Relaxed structures from a DFT study of these cases:
- the reaction HexSH → SH* + C6H13* (HexSH = hexanethiol) on bare Cu(111)
- the reaction HexSH → C6H13S* + H* (by S-H scission; HexSH = hexanethiol) on bare Cu(111)
- hexanethiol adsorbed on bare Cu(111)

They can include metastable forms and reference structures, such as a clean host or a free molecule. Learned potentials proposed many of the starting structures, and made any amorphous part.

A slab (C6Cu64H14S), relaxed in r2SCAN+rVV10 with the first 32 atoms held:
85
Lattice="10.07 0 0 -5.035 8.7209 0 0 0 27.5" pbc="T T F"
Cu 0 1.454 6
Cu 2.518 1.454 6
Cu 5.035 1.454 6
Cu 7.552 1.454 6
Cu -1.259 3.634 6
Cu 1.259 3.634 6
Cu 3.776 3.634 6
Cu 6.294 3.634 6
Cu -2.518 5.814 6
Cu 0 5.814 6
Cu 2.518 5.814 6
Cu 5.035 5.814 6
Cu -3.776 7.994 6
Cu -1.259 7.994 6
Cu 1.259 7.994 6
Cu 3.776 7.994 6
Cu 1.259 0.727 8.056
Cu 3.776 0.727 8.056
Cu 6.294 0.727 8.056
Cu 8.811 0.727 8.056
Cu 0 2.907 8.056
Cu 2.518 2.907 8.056
Cu 5.035 2.907 8.056
Cu 7.552 2.907 8.056
Cu -1.259 5.087 8.056
Cu 1.259 5.087 8.056
Cu 3.776 5.087 8.056
Cu 6.294 5.087 8.056
Cu -2.518 7.267 8.056
Cu 0 7.267 8.056
Cu 2.518 7.267 8.056
Cu 5.035 7.267 8.056
Cu 2.508 0.006 10.097
Cu 5.027 0.005 10.098
Cu 7.548 0.006 10.094
Cu 10.061 0.005 10.096
Cu -1.266 2.2 10.133
Cu 1.25 2.181 10.094
Cu 3.767 2.183 10.098
Cu 6.287 2.184 10.097
Cu -2.511 4.357 10.128
Cu -0.024 4.356 10.128
Cu 2.51 4.366 10.091
Cu 5.026 4.368 10.091
Cu -1.267 6.546 10.094
Cu 1.253 6.547 10.092
Cu 3.769 6.548 10.096
Cu 6.284 6.547 10.093
Cu 0.009 1.439 12.129
Cu 7.528 1.442 12.128
Cu 2.512 1.457 12.143
Cu 5.02 1.459 12.14
Cu 1.27 3.627 12.112
Cu 3.766 3.637 12.132
Cu 6.259 3.635 12.115
Cu -2.537 5.843 12.117
Cu -0.002 5.842 12.108
Cu 2.513 5.82 12.123
Cu 5.026 5.821 12.128
Cu -3.785 8.001 12.142
Cu -1.27 8.01 12.132
Cu 1.252 8.007 12.134
Cu 3.767 8 12.137
Cu -1.267 3.651 12.283
H 0.164 5.909 14.222
H 2.656 5.398 14.512
S -1.443 3.463 14.604
H 5.264 5.361 14.664
H -2.358 4.396 14.943
H 0.841 3.668 15.084
H 3.865 7.376 15.221
C 0.111 5.702 15.306
C -0.019 4.205 15.495
C 2.661 5.639 15.589
C 5.19 5.743 15.691
H -0.797 6.203 15.658
H 1.387 7.369 15.65
H 6.056 6.388 15.864
C 3.883 6.499 15.884
C 1.346 6.318 15.961
H 2.754 4.676 16.106
H 5.255 4.885 16.366
H -0.127 3.93 16.547
H 3.823 6.884 16.909
H 1.232 6.323 17.052

A slab (C6Cu64H14S), relaxed in r2SCAN+rVV10 with the first 32 atoms held:
85
Lattice="10.07 0 0 -5.035 8.7209 0 0 0 27.5" pbc="T T F"
Cu 0 1.454 6
Cu 2.518 1.454 6
Cu 5.035 1.454 6
Cu 7.552 1.454 6
Cu -1.259 3.634 6
Cu 1.259 3.634 6
Cu 3.776 3.634 6
Cu 6.294 3.634 6
Cu -2.518 5.814 6
Cu 0 5.814 6
Cu 2.518 5.814 6
Cu 5.035 5.814 6
Cu -3.776 7.994 6
Cu -1.259 7.994 6
Cu 1.259 7.994 6
Cu 3.776 7.994 6
Cu 1.259 0.727 8.056
Cu 3.776 0.727 8.056
Cu 6.294 0.727 8.056
Cu 8.811 0.727 8.056
Cu 0 2.907 8.056
Cu 2.518 2.907 8.056
Cu 5.035 2.907 8.056
Cu 7.552 2.907 8.056
Cu -1.259 5.087 8.056
Cu 1.259 5.087 8.056
Cu 3.776 5.087 8.056
Cu 6.294 5.087 8.056
Cu -2.518 7.267 8.056
Cu 0 7.267 8.056
Cu 2.518 7.267 8.056
Cu 5.035 7.267 8.056
Cu 2.509 0.004 10.095
Cu 5.028 0.005 10.099
Cu 7.545 0.005 10.098
Cu 10.063 0.003 10.093
Cu 1.252 2.201 10.127
Cu 3.769 2.185 10.096
Cu 6.286 2.185 10.099
Cu 8.803 2.184 10.096
Cu 0.005 4.356 10.126
Cu 2.497 4.358 10.126
Cu 5.03 4.366 10.092
Cu 7.542 4.365 10.092
Cu -1.27 6.545 10.094
Cu 1.251 6.544 10.099
Cu 3.771 6.544 10.092
Cu 6.285 6.543 10.096
Cu -0.024 1.443 12.118
Cu 2.527 1.442 12.121
Cu 5.031 1.458 12.142
Cu 7.536 1.457 12.137
Cu -1.295 3.634 12.121
Cu 3.793 3.635 12.118
Cu 6.283 3.639 12.143
Cu -2.53 5.816 12.132
Cu -0.024 5.843 12.116
Cu 2.522 5.842 12.12
Cu 5.028 5.818 12.137
Cu -3.784 7.992 12.125
Cu -1.266 8.001 12.139
Cu 1.25 8.006 12.138
Cu 3.765 7.997 12.135
Cu 1.246 3.631 12.263
H 0.069 1.207 14.37
S 1.352 4.046 14.531
H -3.628 7.765 14.7
H 2.474 1.309 14.792
H -1.171 7.981 14.837
H 2.528 3.507 14.909
H -2.11 5.661 14.889
H -0.746 3.321 15.284
C 0.412 1.491 15.379
C 1.815 0.955 15.6
C 0.258 2.987 15.56
C -3.161 8.156 15.619
C -1.737 7.63 15.713
H -0.629 5.775 15.845
C -1.665 6.114 15.783
H -0.288 1.009 16.072
H 2.229 1.352 16.537
H -3.763 7.769 16.45
H 0.447 3.291 16.592
H -1.243 8.07 16.587
H -2.205 5.729 16.653

A slab (C6Cu64H14S), relaxed in r2SCAN+rVV10 with the first 32 atoms held:
85
Lattice="10.07 0 0 -5.035 8.7209 0 0 0 27.5" pbc="T T F"
Cu 0 1.454 6
Cu 2.518 1.454 6
Cu 5.035 1.454 6
Cu 7.552 1.454 6
Cu -1.259 3.634 6
Cu 1.259 3.634 6
Cu 3.776 3.634 6
Cu 6.294 3.634 6
Cu -2.518 5.814 6
Cu 0 5.814 6
Cu 2.518 5.814 6
Cu 5.035 5.814 6
Cu -3.776 7.994 6
Cu -1.259 7.994 6
Cu 1.259 7.994 6
Cu 3.776 7.994 6
Cu 1.259 0.727 8.056
Cu 3.776 0.727 8.056
Cu 6.294 0.727 8.056
Cu 8.811 0.727 8.056
Cu 0 2.907 8.056
Cu 2.518 2.907 8.056
Cu 5.035 2.907 8.056
Cu 7.552 2.907 8.056
Cu -1.259 5.087 8.056
Cu 1.259 5.087 8.056
Cu 3.776 5.087 8.056
Cu 6.294 5.087 8.056
Cu -2.518 7.267 8.056
Cu 0 7.267 8.056
Cu 2.518 7.267 8.056
Cu 5.035 7.267 8.056
Cu 2.508 0.005 10.095
Cu 5.029 0.005 10.1
Cu 7.546 0.006 10.096
Cu 10.06 0.006 10.097
Cu 1.249 2.182 10.092
Cu 3.77 2.186 10.099
Cu 6.287 2.185 10.101
Cu 8.804 2.183 10.094
Cu -0.008 4.38 10.121
Cu 2.51 4.367 10.095
Cu 5.028 4.366 10.1
Cu 7.545 4.364 10.095
Cu -1.254 6.538 10.126
Cu 1.236 6.539 10.128
Cu 3.77 6.549 10.093
Cu 6.283 6.547 10.091
Cu -0.011 1.459 12.139
Cu 2.508 1.463 12.137
Cu 5.026 1.465 12.141
Cu 7.544 1.461 12.147
Cu -1.283 3.62 12.117
Cu 1.265 3.618 12.11
Cu 3.772 3.638 12.139
Cu 6.28 3.638 12.144
Cu -2.557 5.816 12.113
Cu 2.531 5.821 12.117
Cu 5.023 5.821 12.141
Cu -3.792 8.001 12.127
Cu -1.278 8.024 12.12
Cu 1.26 8.021 12.129
Cu 3.767 8.002 12.138
Cu -0.009 5.821 12.26
H 1.806 4.427 14.587
S -0.204 5.765 14.575
H -0.976 4.666 14.696
H -2.326 8.463 14.715
H 0.3 0.522 14.883
H 2.042 2.219 15.079
C 1.314 5.06 15.332
H -3.401 7.193 15.297
H 1.948 5.935 15.491
C -2.983 8.173 15.544
H -0.33 2.909 15.649
C 0.965 0.494 15.759
C 1.531 1.889 15.994
C 0.467 2.9 16.405
H -2.357 8.062 16.433
H 0.336 0.205 16.609
C 1.017 4.312 16.623
H 2.301 1.844 16.775
H 1.953 4.242 17.189
H 0.33 4.907 17.232
H -0.007 2.557 17.33

A slab (C6Cu64H14S), relaxed in r2SCAN+rVV10 with the first 32 atoms held:
85
Lattice="10.07 0 0 -5.035 8.7209 0 0 0 27.5" pbc="T T F"
Cu 0 1.454 6
Cu 2.518 1.454 6
Cu 5.035 1.454 6
Cu 7.552 1.454 6
Cu -1.259 3.634 6
Cu 1.259 3.634 6
Cu 3.776 3.634 6
Cu 6.294 3.634 6
Cu -2.518 5.814 6
Cu 0 5.814 6
Cu 2.518 5.814 6
Cu 5.035 5.814 6
Cu -3.776 7.994 6
Cu -1.259 7.994 6
Cu 1.259 7.994 6
Cu 3.776 7.994 6
Cu 1.259 0.727 8.056
Cu 3.776 0.727 8.056
Cu 6.294 0.727 8.056
Cu 8.811 0.727 8.056
Cu 0 2.907 8.056
Cu 2.518 2.907 8.056
Cu 5.035 2.907 8.056
Cu 7.552 2.907 8.056
Cu -1.259 5.087 8.056
Cu 1.259 5.087 8.056
Cu 3.776 5.087 8.056
Cu 6.294 5.087 8.056
Cu -2.518 7.267 8.056
Cu 0 7.267 8.056
Cu 2.518 7.267 8.056
Cu 5.035 7.267 8.056
Cu 2.508 0.007 10.094
Cu 10.061 0.008 10.092
Cu 1.251 2.186 10.096
Cu 3.764 2.186 10.093
Cu 6.285 2.184 10.096
Cu 8.807 2.184 10.094
Cu -0.006 4.363 10.094
Cu 2.507 4.362 10.092
Cu 5.025 4.365 10.101
Cu 7.544 4.363 10.1
Cu -1.266 6.546 10.099
Cu 3.766 6.545 10.096
Cu 6.284 6.545 10.099
Cu 1.252 6.562 10.125
Cu 0.007 8.718 10.128
Cu 2.499 8.718 10.123
Cu -0.007 1.46 12.134
Cu 2.504 1.463 12.134
Cu 5.012 1.484 12.119
Cu 7.551 1.488 12.113
Cu -1.263 3.639 12.139
Cu 1.251 3.637 12.138
Cu 3.762 3.64 12.143
Cu 6.279 3.642 12.139
Cu -2.535 5.815 12.129
Cu -0.019 5.8 12.121
Cu 2.522 5.799 12.118
Cu 5.027 5.815 12.142
Cu -3.788 8.001 12.135
Cu -1.29 7.999 12.12
Cu 3.796 7.992 12.118
Cu 1.239 7.999 12.26
H -1.431 7.886 14.364
S 1.678 8.158 14.523
H -2.656 5.673 14.694
H -1.264 3.636 14.817
H -0.157 5.844 14.787
H 6.318 3.34 14.851
H 1.795 6.876 14.922
H 5.05 0.913 15.263
C -1.01 7.729 15.373
C 0.217 8.599 15.548
C -2.086 5.449 15.611
C -0.789 6.244 15.595
C 6.927 3.15 15.743
C -1.852 3.95 15.692
H 7.133 2.079 15.781
H -1.773 8.104 16.067
H -2.716 5.78 16.446
H -0.241 6.077 16.533
H 6.326 3.417 16.617
H -1.234 3.722 16.569
H 0.574 8.591 16.581

A slab (C6Cu64H14S), relaxed in r2SCAN+rVV10 with the first 32 atoms held:
85
Lattice="10.07 0 0 -5.035 8.7209 0 0 0 27.5" pbc="T T F"
Cu 0 1.454 6
Cu 2.518 1.454 6
Cu 5.035 1.454 6
Cu 7.552 1.454 6
Cu -1.259 3.634 6
Cu 1.259 3.634 6
Cu 3.776 3.634 6
Cu 6.294 3.634 6
Cu -2.518 5.814 6
Cu 0 5.814 6
Cu 2.518 5.814 6
Cu 5.035 5.814 6
Cu -3.776 7.994 6
Cu -1.259 7.994 6
Cu 1.259 7.994 6
Cu 3.776 7.994 6
Cu 1.259 0.727 8.056
Cu 3.776 0.727 8.056
Cu 6.294 0.727 8.056
Cu 8.811 0.727 8.056
Cu 0 2.907 8.056
Cu 2.518 2.907 8.056
Cu 5.035 2.907 8.056
Cu 7.552 2.907 8.056
Cu -1.259 5.087 8.056
Cu 1.259 5.087 8.056
Cu 3.776 5.087 8.056
Cu 6.294 5.087 8.056
Cu -2.518 7.267 8.056
Cu 0 7.267 8.056
Cu 2.518 7.267 8.056
Cu 5.035 7.267 8.056
Cu -0.003 0.004 10.09
Cu 2.511 0 10.093
Cu 5.024 0.001 10.093
Cu 7.543 0.003 10.095
Cu 1.252 2.183 10.093
Cu 3.769 2.181 10.092
Cu 6.286 2.184 10.101
Cu 8.803 2.184 10.1
Cu -0.009 4.365 10.098
Cu 2.509 4.381 10.13
Cu 5.027 4.365 10.099
Cu 7.545 4.365 10.099
Cu -1.267 6.545 10.096
Cu 1.262 6.537 10.126
Cu 3.755 6.538 10.125
Cu 6.287 6.546 10.094
Cu 2.507 1.446 12.118
Cu -0.01 1.459 12.14
Cu 5.028 1.452 12.138
Cu 7.542 1.463 12.143
Cu -1.274 3.636 12.138
Cu 1.233 3.623 12.122
Cu 3.783 3.617 12.114
Cu 6.29 3.636 12.14
Cu -2.527 5.82 12.143
Cu -0.035 5.813 12.127
Cu 5.051 5.819 12.12
Cu -3.783 8 12.134
Cu -1.269 7.998 12.139
Cu 1.238 8.022 12.121
Cu 3.778 8.03 12.109
Cu 2.496 5.818 12.264
H 3.83 3.6 14.428
H 1.41 3.322 14.513
S 2.812 6.111 14.549
H 2.195 7.291 14.754
H 3.391 2.082 15.153
C 3.38 3.162 15.338
H 6.065 3.529 15.304
C 1.931 3.62 15.437
H 0.689 5.392 15.445
C 1.722 5.11 15.653
H 5.743 1.976 16.039
C 5.727 3.055 16.234
H 1.418 3.097 16.252
C 4.291 3.492 16.511
H 4.282 4.571 16.705
H 1.984 5.414 16.667
H 7.708 3.08 17.126
H 3.921 3.006 17.423
C 6.691 3.396 17.362
H 6.711 4.473 17.544
H 6.397 2.908 18.294

A slab (C6Cu64H14S), relaxed in r2SCAN+rVV10 with the first 32 atoms held:
85
Lattice="10.07 0 0 -5.035 8.7209 0 0 0 27.5" pbc="T T F"
Cu 0 1.454 6
Cu 2.518 1.454 6
Cu 5.035 1.454 6
Cu 7.552 1.454 6
Cu -1.259 3.634 6
Cu 1.259 3.634 6
Cu 3.776 3.634 6
Cu 6.294 3.634 6
Cu -2.518 5.814 6
Cu 0 5.814 6
Cu 2.518 5.814 6
Cu 5.035 5.814 6
Cu -3.776 7.994 6
Cu -1.259 7.994 6
Cu 1.259 7.994 6
Cu 3.776 7.994 6
Cu 1.259 0.727 8.056
Cu 3.776 0.727 8.056
Cu 6.294 0.727 8.056
Cu 8.811 0.727 8.056
Cu 0 2.907 8.056
Cu 2.518 2.907 8.056
Cu 5.035 2.907 8.056
Cu 7.552 2.907 8.056
Cu -1.259 5.087 8.056
Cu 1.259 5.087 8.056
Cu 3.776 5.087 8.056
Cu 6.294 5.087 8.056
Cu -2.518 7.267 8.056
Cu 0 7.267 8.056
Cu 2.518 7.267 8.056
Cu 5.035 7.267 8.056
Cu 7.546 0.005 10.093
Cu 10.062 0.006 10.094
Cu 1.248 2.185 10.093
Cu 3.767 2.186 10.091
Cu 6.29 2.186 10.089
Cu 8.806 2.185 10.094
Cu -0.008 4.366 10.095
Cu 2.509 4.366 10.1
Cu 5.026 4.366 10.1
Cu 7.546 4.364 10.091
Cu 1.25 6.545 10.099
Cu 3.768 6.545 10.1
Cu 6.286 6.545 10.098
Cu -1.267 6.562 10.132
Cu -2.512 8.717 10.126
Cu -0.024 8.713 10.127
Cu -0.009 1.459 12.135
Cu 2.499 1.484 12.114
Cu 5.033 1.48 12.099
Cu 7.549 1.461 12.125
Cu -1.268 3.637 12.126
Cu 1.248 3.639 12.142
Cu 3.765 3.645 12.138
Cu 6.282 3.639 12.136
Cu -2.543 5.799 12.122
Cu 0.005 5.802 12.126
Cu 2.512 5.818 12.141
Cu 5.021 5.818 12.143
Cu -3.811 7.996 12.118
Cu 1.27 7.998 12.121
Cu 3.769 8.001 12.142
Cu -1.27 8 12.287
H 6.043 0.528 14.499
S -1.422 7.887 14.629
H 3.689 1.572 14.702
H 8.005 1.931 14.811
H -2.757 8.009 14.777
H 5.694 2.94 14.874
H -0.014 3.433 14.926
H -2.345 4.384 14.885
C 4.089 0.788 15.353
C 5.603 0.877 15.446
C 6.08 2.305 15.685
C 7.599 2.412 15.715
C -1.966 3.847 15.768
C -0.448 3.933 15.8
H -0.102 4.968 15.787
H 5.973 0.203 16.225
H 3.616 0.856 16.334
H 7.997 1.843 16.565
H 5.654 2.7 16.615
H -2.392 4.359 16.64
H -0.042 3.449 16.693

A slab (C6Cu64H14S), relaxed in r2SCAN+rVV10 with the first 32 atoms held:
85
Lattice="10.07 0 0 -5.035 8.7209 0 0 0 27.5" pbc="T T F"
Cu 0 1.454 6
Cu 2.518 1.454 6
Cu 5.035 1.454 6
Cu 7.552 1.454 6
Cu -1.259 3.634 6
Cu 1.259 3.634 6
Cu 3.776 3.634 6
Cu 6.294 3.634 6
Cu -2.518 5.814 6
Cu 0 5.814 6
Cu 2.518 5.814 6
Cu 5.035 5.814 6
Cu -3.776 7.994 6
Cu -1.259 7.994 6
Cu 1.259 7.994 6
Cu 3.776 7.994 6
Cu 1.259 0.727 8.056
Cu 3.776 0.727 8.056
Cu 6.294 0.727 8.056
Cu 8.811 0.727 8.056
Cu 0 2.907 8.056
Cu 2.518 2.907 8.056
Cu 5.035 2.907 8.056
Cu 7.552 2.907 8.056
Cu -1.259 5.087 8.056
Cu 1.259 5.087 8.056
Cu 3.776 5.087 8.056
Cu 6.294 5.087 8.056
Cu -2.518 7.267 8.056
Cu 0 7.267 8.056
Cu 2.518 7.267 8.056
Cu 5.035 7.267 8.056
Cu 2.525 0 10.113
Cu 5.028 0.006 10.098
Cu 7.548 0 10.09
Cu 10.068 0.002 10.083
Cu -1.242 2.174 10.113
Cu 1.25 2.186 10.081
Cu 3.752 2.178 10.119
Cu 6.295 2.187 10.082
Cu -2.523 4.371 10.105
Cu -0.011 4.379 10.112
Cu 2.512 4.362 10.095
Cu 5.028 4.362 10.094
Cu -1.275 6.549 10.121
Cu 1.239 6.536 10.108
Cu 3.773 6.542 10.088
Cu -3.77 6.557 10.143
Cu 7.551 1.45 12.123
Cu 5.041 1.492 12.115
Cu -1.269 3.597 12.124
Cu 3.762 3.644 12.139
Cu 6.268 3.62 12.127
Cu 1.254 3.655 12.117
Cu 2.516 5.811 12.126
Cu 5.006 5.811 12.133
Cu 1.287 8.009 12.113
Cu 3.762 7.983 12.116
Cu -0.004 1.454 12.187
Cu 2.497 1.488 12.178
Cu -2.577 5.754 12.19
Cu -0.001 5.802 12.191
Cu -3.803 8.011 12.175
Cu -1.219 8.081 12.167
H 1.251 0.74 13.124
S -1.272 6.66 13.892
H 1.576 7.311 14.518
H 4.983 0.499 14.736
H 7.457 0.926 14.69
H 5.899 2.849 14.771
H -1.697 3.313 14.824
H 0.129 5.453 15.414
C -0.198 6.493 15.403
C 0.972 7.456 15.429
C 5.634 0.203 15.571
C 6.854 1.113 15.595
C 6.505 2.593 15.653
C 7.734 3.487 15.7
H -2.609 4.544 15.697
H -0.877 6.661 16.242
H 1.62 7.158 16.263
H 7.5 0.85 16.442
H 5.042 0.347 16.484
H 5.867 2.787 16.523
H -1.734 3.287 16.591

A slab (C6Cu64H14S), relaxed in r2SCAN+rVV10 with the first 32 atoms held:
85
Lattice="10.07 0 0 -5.035 8.7209 0 0 0 27.5" pbc="T T F"
Cu 0 1.454 6
Cu 2.518 1.454 6
Cu 5.035 1.454 6
Cu 7.552 1.454 6
Cu -1.259 3.634 6
Cu 1.259 3.634 6
Cu 3.776 3.634 6
Cu 6.294 3.634 6
Cu -2.518 5.814 6
Cu 0 5.814 6
Cu 2.518 5.814 6
Cu 5.035 5.814 6
Cu -3.776 7.994 6
Cu -1.259 7.994 6
Cu 1.259 7.994 6
Cu 3.776 7.994 6
Cu 1.259 0.727 8.056
Cu 3.776 0.727 8.056
Cu 6.294 0.727 8.056
Cu 8.811 0.727 8.056
Cu 0 2.907 8.056
Cu 2.518 2.907 8.056
Cu 5.035 2.907 8.056
Cu 7.552 2.907 8.056
Cu -1.259 5.087 8.056
Cu 1.259 5.087 8.056
Cu 3.776 5.087 8.056
Cu 6.294 5.087 8.056
Cu -2.518 7.267 8.056
Cu 0 7.267 8.056
Cu 2.518 7.267 8.056
Cu 5.035 7.267 8.056
Cu 2.511 0.009 10.084
Cu 5.026 0.009 10.079
Cu 7.548 0.008 10.105
Cu 10.064 0.006 10.096
Cu 3.768 2.196 10.093
Cu 6.313 2.171 10.125
Cu 8.807 2.182 10.106
Cu 0.013 4.357 10.108
Cu 2.511 4.364 10.106
Cu 5.017 4.36 10.093
Cu 7.541 4.366 10.081
Cu -1.263 6.546 10.088
Cu 1.267 6.534 10.108
Cu 6.285 6.545 10.087
Cu 3.758 6.561 10.145
Cu 1.23 2.184 10.15
Cu 2.53 1.429 12.109
Cu 5.034 1.455 12.129
Cu 3.795 3.622 12.138
Cu 6.29 3.639 12.126
Cu -1.284 3.668 12.087
Cu -2.518 5.819 12.124
Cu -0.036 5.837 12.109
Cu 5.061 5.816 12.106
Cu -3.75 7.989 12.099
Cu -1.258 8.002 12.127
Cu 1.218 8.001 12.096
Cu -0.029 1.426 12.218
Cu 7.548 1.456 12.202
Cu 1.229 3.604 12.199
Cu 2.525 5.847 12.202
Cu 3.771 8.028 12.184
C 8.924 0.903 13.976
S 2.202 4.517 14.05
H 7.973 1.409 14.225
H -4.001 8.131 14.199
H -0.379 1.616 14.326
H 3.362 3.826 14.268
H 3.478 7.487 14.311
H 5.134 5.851 14.564
H -2.479 6.281 14.651
C 4.005 8.328 14.798
H 6.716 3.942 14.863
C 5.44 7.903 15.086
C 5.588 6.421 15.394
C -3.038 5.969 15.548
C 7.163 4.463 15.719
H 3.469 8.46 15.747
H -1.86 4.155 15.779
H -4.207 8.516 15.89
H 5.007 6.158 16.287
H -2.57 6.491 16.39
H 6.654 4.117 16.622
